Relaxed surfaces of CuCd2InS4 (I-42m)

Miller indices refer to the conventional cell with roughly a = 5.8 Å, c = 11.4 Å. A slab's termination, or an adsorbate's site, needn't be the most stable one. Unless it was free, the lattice is the bulk crystal's, which may come from another functional.

A (110) slab (6 Cd, 3 Cu, 3 In and 12 S atoms), relaxed in r2SCAN with the first 8 atoms held:
24
Lattice="7.0203 0 0 -2.4252 6.588 0 0 0 24.5227" pbc="T T F"
S 5.932 0.759 11.206
Cd 3.51 0 11.309
Cd -1.213 3.294 11.309
S 1.209 4.053 11.411
In 0 0 13.317
S 2.296 0.972 13.317
Cu 2.298 3.294 13.317
S 4.476 4.098 13.317
S 6.062 0.668 7.111
S 1.243 4.03 7.234
Cd -0.968 2.995 7.75
Cd 1.45 6.462 7.75
Cu 6.884 0.095 9.155
S 2.145 0.786 9.297
In 2.331 3.271 9.308
S 4.598 4.304 9.297
S 1.151 4.094 15.152
Cd 3.44 0.02 15.426
S 5.874 0.799 15.38
Cd 5.765 3.353 15.426
Cu -2.115 6.372 16.788
In 2.581 3.096 16.875
S 2.18 0.788 17.484
S 4.609 4.27 17.484

A (101) slab (12 Cd, 6 Cu, 6 In and 24 S atoms), relaxed in r2SCAN:
48
Lattice="5.6796 0 0 0 12.8405 0 0 0 29.6615" pbc="T T F"
S 4.614 4.471 7.536
S 1.496 11.009 7.677
Cu 5.654 12.388 8.215
Cd 3.045 3.149 8.721
Cd 0.27 9.181 8.849
S 1.489 7.056 8.909
S 4.1 0.739 9.054
In 5.631 5.236 9.575
In 2.743 11.608 9.741
S 1.422 3.37 10.533
S 4.215 9.743 10.532
Cd 5.657 1.34 11.011
Cd 2.771 7.656 10.988
S 4.191 5.671 11.606
S 1.28 12.113 11.693
Cu 2.815 3.925 12.3
Cu 5.621 10.309 12.295
S 4.163 2.132 12.914
S 1.316 8.535 12.89
Cd 5.644 6.473 13.518
Cd 2.815 0.08 13.56
S 1.474 4.513 14.103
S 4.288 10.921 14.089
In 5.647 2.67 14.842
In 2.807 9.054 14.819
S 1.448 0.803 15.573
S 4.313 7.211 15.558
Cd 2.804 5.251 16.144
Cd 5.655 11.644 16.102
S 1.323 9.592 16.747
S 4.155 3.189 16.771
Cu 2.781 1.415 17.367
Cu 5.655 7.799 17.362
S 4.119 12.452 17.969
S 1.351 6.053 18.055
Cd 5.61 4.068 18.673
Cd 2.817 10.384 18.651
S 1.375 1.981 19.129
S 4.262 8.354 19.129
In 5.583 0.116 19.921
In 2.792 6.488 20.086
S 1.26 10.985 20.607
Cd 3.11 2.543 20.812
S 4.329 4.668 20.752
Cd 0.205 8.575 20.941
Cu 2.815 12.176 21.446
S 4.336 0.715 21.985
S 1.775 7.253 22.125

A (102) slab (12 Cd, 6 Cu, 6 In and 24 S atoms), relaxed in r2SCAN:
48
Lattice="5.6796 0 0 0 16.1757 0 0 0 24.7501" pbc="T T F"
S 1.331 14.05 7.047
S 1.549 2.058 7.161
S 1.341 6.056 7.207
S 1.48 10.28 7.233
Cd 0.277 16.131 7.685
Cd 0.278 8.245 7.835
Cu 0.433 12.18 7.825
In 0.319 3.958 7.894
Cd 2.727 14.187 9.092
Cu 2.632 2.057 9.187
S 4.337 12.212 9.233
S 4.079 0.215 9.341
Cd 2.809 6.166 9.3
In 2.78 10.287 9.313
S 4.068 3.943 9.383
S 4.213 8.221 9.583
S 1.339 2.104 11.145
In 5.562 0.052 11.345
S 1.304 10.084 11.341
S 1.282 6.277 11.372
Cu 5.632 8.198 11.44
Cd 5.672 12.267 11.396
S 1.481 14.329 11.4
Cd 5.554 4.167 11.505
Cd 2.714 2.148 13.245
S 4.321 8.162 13.35
Cu 2.792 14.293 13.31
S 4.122 0.038 13.378
In 2.722 6.263 13.406
Cd 2.832 10.224 13.354
S 4.144 12.407 13.409
S 4.179 4.211 13.605
S 1.373 14.27 15.167
S 1.228 2.372 15.367
S 1.239 6.101 15.409
In 5.62 12.204 15.437
Cd 5.649 0.149 15.45
S 1.497 10.279 15.517
Cu 5.472 4.258 15.563
Cd 5.567 8.304 15.659
In 3.159 2.357 16.857
Cu 3.272 10.311 16.925
Cd 3.117 14.246 16.915
Cd 3.116 6.36 17.065
S 4.181 0.259 17.543
S 4.32 12.211 17.517
S 4.389 4.257 17.589
S 4.171 8.44 17.703

A (111) slab (12 Cd, 6 Cu, 6 In and 24 S atoms), relaxed in r2SCAN with the first 20 atoms held:
48
Lattice="8.0322 0 0 -4.0161 12.1963 0 0 0 25.2453" pbc="T T F"
S -2.111 6.69 10.471
S 2.111 6.69 10.471
Cd 2.008 2.057 10.982
Cd 6.024 2.057 10.982
S 4.016 3.556 11.396
S 0 3.489 11.59
Cu 0 10.874 11.93
In 4.016 10.874 11.93
S -1.906 12.127 12.367
S 1.906 12.127 12.367
Cd -2.008 7.494 12.878
Cd 2.008 7.494 12.878
S 0 8.993 13.293
S 4.016 8.926 13.486
Cu 0 4.114 13.826
In 4.016 4.114 13.826
S 1.906 5.367 14.263
S 6.127 5.367 14.263
Cd 2.008 0.735 14.774
Cd 6.024 0.735 14.774
In 0 12.1 7.442
S 0 5.006 7.634
S 4.016 5.155 7.591
Cd 2.112 3.664 7.772
Cd 5.92 3.664 7.772
S 1.979 1.317 8.524
S 6.053 1.317 8.524
Cu 0 0.362 8.723
S 4.016 10.375 9.437
Cd -1.932 8.968 9.59
Cd 1.932 8.968 9.59
S 0 10.454 9.622
Cu 4.016 5.32 9.865
In 0 5.444 10.049
S 0 2.233 15.093
S 4.016 2.171 15.34
In 0 9.662 15.791
Cu 4.016 9.69 15.788
S -2.109 10.889 16.208
S 2.109 10.889 16.208
Cd -2.088 6.351 16.736
Cd 2.088 6.351 16.736
S 4.016 7.854 17.044
Cu 4.016 3.442 17.203
In 0 3.467 17.232
S 0 7.654 17.194
S 2.126 4.17 18.107
S 5.906 4.17 18.107
